Relaxed surfaces of Ho3TaO7 (C2221)

Miller indices refer to the conventional cell with roughly a = 10.5 Å, b = 7.4 Å, c = 7.4 Å. A slab's termination, or an adsorbate's site, needn't be the most stable one. Unless it was free, the lattice is the bulk crystal's, which may come from another functional.

A (101) slab (24 Ho, 56 O and 8 Ta atoms), relaxed in r2SCAN:
88
Lattice="7.479 0 0 0 12.7698 0 0 0 26.5402" pbc="T T F"
O -0.001 12.08 7.624
O 1.465 2.079 7.798
O 5.885 2.048 7.961
O 5.226 8.555 7.99
O 3.034 5.899 8.11
O 2.305 8.693 8.271
O 3.711 11.798 8.266
O 0.087 5.372 8.395
Ta 0.028 1.033 8.493
Ho 5.695 10.875 8.599
Ta 3.728 7.53 8.654
Ho 1.726 10.929 8.681
Ho 1.79 4.091 8.763
Ho 7.12 7.514 8.855
Ho 4.041 1.09 8.968
Ho 5.826 4.168 9.029
O 7.417 9.728 9.425
O 3.778 3.319 9.548
O 5.318 6.379 9.452
O 5.974 0.104 9.681
O 1.312 0.197 9.778
O 7.471 2.717 9.847
O 3.474 7.794 10.593
O 5.065 10.436 10.692
O 2.167 10.55 10.833
O 7.449 7.423 11.044
O 1.549 4.447 11.062
O 3.789 0.985 11.167
O 6.025 4.4 11.279
Ta 7.473 3.142 11.708
Ho 5.395 6.522 11.679
Ho 0.231 9.615 11.697
Ta 3.671 9.588 11.7
Ho 3.484 3.298 11.766
Ho 1.889 6.527 11.818
Ho 5.517 12.556 11.817
Ho 1.979 12.708 11.867
O 6.246 1.847 12.337
O 1.581 2.123 12.342
O 3.658 5.472 12.507
O 0.03 11.735 12.488
O 5.018 8.563 12.664
O 2.158 8.681 12.661
O 3.755 11.138 12.871
O 0.016 3.772 13.669
O 5.898 6.23 13.879
O 1.279 6.347 13.877
O 7.398 9.438 14.033
O 3.77 3.175 14.052
O 5.321 0.018 14.199
O 2.506 0.294 14.203
Ho 5.719 2.203 14.673
Ho 1.778 2.354 14.723
Ho 5.629 8.383 14.722
Ho 3.97 5.296 14.843
Ta 7.41 5.322 14.84
Ho 7.223 11.612 14.774
Ta 3.734 11.769 14.832
Ho 1.656 8.388 14.861
O 2.285 10.51 15.261
O 0.05 1.155 15.373
O 3.71 7.487 15.496
O 5.289 10.463 15.478
O 5.907 4.361 15.708
O 1.326 4.474 15.848
O 7.214 7.116 15.947
O 3.731 12.193 16.693
O 5.051 1.944 16.763
O 2.234 2.037 16.859
O 0.039 11.591 16.993
O 3.677 5.182 17.115
O 1.579 8.532 17.088
Ho 2.086 10.742 17.511
Ho 0.301 1.051 17.572
Ho 3.381 7.396 17.685
Ho 5.53 10.819 17.778
Ho 1.956 4.035 17.941
Ho 5.466 3.982 17.859
Ta 7.467 7.38 17.886
Ta 3.767 1.107 18.047
O 3.826 9.538 18.145
O 7.45 3.113 18.275
O 6.045 6.217 18.269
O 6.773 9.011 18.43
O 2.145 0.092 18.58
O 1.487 6.355 18.55
O 5.204 0.062 18.742
O 3.739 2.83 18.916
